Relaxed surfaces of Ba3LiCu2Se3F3 (Pmmn)

Miller indices refer to the conventional cell with roughly a = 12.8 Å, b = 4.3 Å, c = 9.2 Å. A slab's termination, or an adsorbate's site, needn't be the most stable one. Unless it was free, the lattice is the bulk crystal's, which may come from another functional.

A (012) slab (24 Ba, 16 Cu, 24 F, 8 Li and 24 Se atoms), relaxed in r2SCAN:
96
Lattice="12.5127 0 0 0 12.7316 0 0 0 26.7323" pbc="T T F"
F 8.837 1.068 7.897
F 8.837 5.297 7.897
F 8.858 9.549 7.883
Li 2.493 9.549 7.986
Se 0.111 1.025 8.518
Cu 2.507 0.995 8.482
Ba 6.312 1.063 8.516
Se 0.111 5.341 8.518
Ba 6.312 5.302 8.516
Cu 2.507 5.371 8.482
Ba 6.378 9.549 8.525
Se 0.161 9.549 8.606
Se 3.678 3.183 8.719
Se 3.743 7.424 8.742
Se 3.743 11.674 8.742
Ba 10.078 3.183 8.862
Ba 10.106 7.428 8.882
Ba 10.106 11.669 8.882
Li 1.138 3.183 9.361
F 7.454 3.183 9.42
F 7.469 7.422 9.416
F 7.469 11.675 9.416
Cu 1.109 7.406 9.49
Cu 1.109 11.691 9.49
Cu 12.274 1.039 10.962
F 6.051 1.067 11.019
F 6.051 5.299 11.019
Cu 12.274 5.327 10.962
F 6.054 9.549 11.013
Li 12.296 9.549 11.052
Ba 3.426 9.549 11.49
Se 9.81 1.033 11.614
Ba 3.443 1.067 11.576
Ba 3.443 5.299 11.576
Se 9.81 5.333 11.614
Se 9.833 9.549 11.646
Se 0.796 3.183 11.964
Se 0.825 7.399 12.036
Se 0.825 11.699 12.036
Ba 7.203 3.183 12.111
Ba 7.215 7.43 12.122
Ba 7.215 11.667 12.122
F 4.616 3.183 12.609
Li 10.855 3.183 12.555
F 4.603 7.442 12.551
Cu 10.871 7.404 12.58
F 4.603 11.655 12.551
Cu 10.871 11.693 12.58
F 3.13 9.549 14.123
Cu 9.388 1.039 14.152
F 3.144 1.077 14.182
F 3.144 5.289 14.182
Cu 9.388 5.327 14.152
Li 9.405 9.549 14.178
Ba 0.531 1.064 14.61
Ba 0.531 5.302 14.61
Ba 0.543 9.549 14.622
Se 6.922 1.033 14.696
Se 6.922 5.333 14.696
Se 6.951 9.549 14.768
Se 10.426 3.183 15.086
Se 10.449 7.399 15.119
Se 10.449 11.699 15.119
Ba 4.321 3.183 15.242
Ba 4.303 7.433 15.157
Ba 4.303 11.665 15.157
F 1.693 3.183 15.72
Li 7.964 3.183 15.68
F 1.696 7.433 15.713
F 1.696 11.665 15.713
Cu 7.986 7.405 15.771
Cu 7.986 11.693 15.771
Cu 6.637 1.04 17.242
Cu 6.637 5.326 17.242
F 0.278 1.056 17.316
F 0.278 5.309 17.316
F 0.292 9.549 17.312
Li 6.609 9.549 17.371
Ba 10.153 1.063 17.85
Ba 10.153 5.303 17.85
Ba 10.181 9.549 17.87
Se 4.004 1.058 17.99
Se 4.004 5.308 17.99
Se 4.069 9.549 18.014
Se 7.586 3.183 18.126
Ba 1.369 3.183 18.207
Ba 1.435 7.429 18.216
Se 7.636 7.391 18.214
Ba 1.435 11.668 18.216
Se 7.636 11.707 18.214
Cu 5.24 7.36 18.25
Cu 5.24 11.737 18.25
Li 5.254 3.183 18.746
F 11.402 3.183 18.849
F 11.423 7.434 18.835
F 11.423 11.663 18.835

A (302) slab (24 Ba, 16 Cu, 24 F, 8 Li and 24 Se atoms), relaxed in r2SCAN:
96
Lattice="4.2446 0 0 0 37.5351 0 0 0 26.7234" pbc="T T F"
F 3.183 7.42 7.899
F 3.183 19.907 7.874
F 3.183 32.383 7.893
Li 3.183 1.048 8.063
Cu 3.183 13.626 8.411
Ba 3.183 4.915 8.54
Ba 3.183 17.399 8.501
Se 3.183 23.684 8.484
Cu 3.183 26.051 8.524
Ba 3.183 29.876 8.517
Se 3.183 36.185 8.543
Se 3.183 11.227 8.582
Se 1.061 14.804 8.678
Se 1.061 2.261 8.768
Ba 1.061 21.163 8.843
Se 1.061 27.284 8.753
Ba 1.061 8.676 8.894
Ba 1.061 33.648 8.872
F 1.061 6.032 9.429
Li 1.061 12.234 9.396
F 1.061 18.538 9.403
Cu 1.061 24.721 9.419
F 1.061 31.014 9.412
Cu 1.061 37.116 9.503
F 3.183 4.623 11.026
Cu 3.183 10.833 11.016
F 3.183 17.117 11.001
Li 3.183 23.363 10.983
F 3.183 29.631 11.019
Cu 3.183 35.877 10.976
Ba 3.183 1.989 11.523
Ba 3.183 14.512 11.545
Se 3.183 8.381 11.596
Se 3.183 20.871 11.624
Ba 3.183 27.031 11.572
Se 3.183 33.413 11.638
Se 1.061 11.896 12.023
Se 1.061 24.38 11.991
Se 1.061 36.936 12.013
Ba 1.061 5.763 12.126
Ba 1.061 18.299 12.107
Ba 1.061 30.803 12.121
Cu 1.061 9.444 12.527
F 1.061 15.684 12.545
F 1.061 3.172 12.572
Cu 1.061 21.918 12.578
F 1.061 28.19 12.582
Li 1.061 34.446 12.57
F 3.183 14.215 14.141
Cu 3.183 20.488 14.146
F 3.183 1.698 14.152
Li 3.183 7.96 14.154
F 3.183 26.721 14.179
Cu 3.183 32.962 14.197
Ba 3.183 11.603 14.602
Ba 3.183 24.106 14.617
Ba 3.183 36.643 14.598
Se 3.183 5.47 14.71
Se 3.183 18.026 14.733
Se 3.183 30.51 14.7
Se 1.061 8.993 15.085
Se 1.061 21.535 15.1
Se 1.061 34.024 15.127
Ba 1.061 2.881 15.201
Ba 1.061 15.375 15.152
Ba 1.061 27.894 15.178
F 1.061 0.248 15.697
Cu 1.061 6.529 15.747
F 1.061 12.775 15.705
Li 1.061 19.043 15.74
F 1.061 25.288 15.722
Cu 1.061 31.573 15.708
Cu 3.183 5.289 17.22
F 3.183 11.391 17.312
Cu 3.183 17.685 17.304
F 3.183 23.867 17.32
Li 3.183 30.172 17.328
F 3.183 36.374 17.295
Ba 3.183 33.729 17.83
Ba 3.183 8.758 17.852
Ba 3.183 21.242 17.88
Se 3.183 2.61 17.955
Se 3.183 15.121 17.971
Se 3.183 27.601 18.046
Se 1.061 31.179 18.142
Se 1.061 6.221 18.18
Ba 1.061 12.53 18.206
Cu 1.061 16.354 18.199
Se 1.061 18.722 18.239
Ba 1.061 25.007 18.223
Ba 1.061 37.49 18.183
Cu 1.061 28.779 18.313
Li 1.061 3.822 18.661
F 1.061 10.022 18.83
F 1.061 22.498 18.849
F 1.061 34.985 18.824

A (201) slab (12 Ba, 8 Cu, 12 F, 4 Li and 12 Se atoms), relaxed in r2SCAN:
48
Lattice="4.2446 0 0 0 22.3628 0 0 0 26.2654" pbc="T T F"
F 3.183 20.486 7.861
Se 3.183 2.213 8.128
Ba 1.061 21.835 8.622
Ba 3.183 18.027 8.839
Cu 1.061 2.697 9.104
Cu 3.183 14.351 9.395
Se 1.061 15.555 9.496
F 1.061 19.324 9.537
F 3.183 8.084 9.55
Se 3.183 12.009 9.889
Ba 3.183 5.629 10.393
Ba 1.061 9.458 10.357
Li 3.183 1.943 10.622
Li 1.061 13.088 10.588
F 1.061 6.84 11.161
F 3.183 18.089 11.355
Se 3.183 21.921 11.438
Se 1.061 3.143 11.497
Ba 1.061 19.408 12.238
Cu 1.061 0.705 12.314
Cu 3.183 11.887 12.373
Ba 3.183 15.628 12.41
F 3.183 5.734 12.997
Se 3.183 9.504 13.048
Se 1.061 13.167 13.217
F 1.061 16.938 13.269
Ba 1.061 7.043 13.856
Cu 1.061 10.785 13.893
Ba 3.183 3.264 14.028
Cu 3.183 21.967 13.952
Se 1.061 0.751 14.827
Se 3.183 19.529 14.768
F 1.061 4.582 14.911
F 3.183 15.831 15.104
Li 1.061 20.729 15.643
Li 3.183 9.583 15.678
Ba 3.183 13.213 15.909
Ba 1.061 17.042 15.873
Se 1.061 10.663 16.376
F 3.183 3.348 16.729
F 1.061 14.588 16.715
Se 3.183 7.116 16.769
Cu 1.061 8.321 16.87
Cu 3.183 19.974 17.161
Ba 1.061 4.645 17.426
Ba 3.183 0.837 17.643
Se 1.061 20.459 18.137
F 1.061 2.186 18.404

A (100) slab (6 Ba, 4 Cu, 6 F, 2 Li and 6 Se atoms), relaxed in r2SCAN:
24
Lattice="4.2446 0 0 0 9.1924 0 0 0 26.4588" pbc="T T F"
F 3.183 0.597 7.759
Se 1.061 5.64 7.865
Ba 1.061 1.953 8.004
Cu 3.183 4.778 8.499
Ba 3.183 7.826 9.709
F 1.061 0.121 9.834
Li 1.061 4.64 10.216
Se 3.183 3.136 10.277
F 3.183 9.126 12.031
Ba 1.061 1.496 12.228
Se 1.061 6.118 12.17
Cu 3.183 4.668 12.351
Cu 1.061 4.525 14.108
Ba 3.183 7.697 14.23
Se 3.183 3.075 14.289
F 1.061 0.066 14.428
Li 3.183 4.553 16.243
Se 1.061 6.057 16.181
F 3.183 9.072 16.625
Ba 1.061 1.367 16.75
Cu 1.061 4.414 17.96
Ba 3.183 7.239 18.455
Se 3.183 3.552 18.594
F 1.061 8.595 18.7
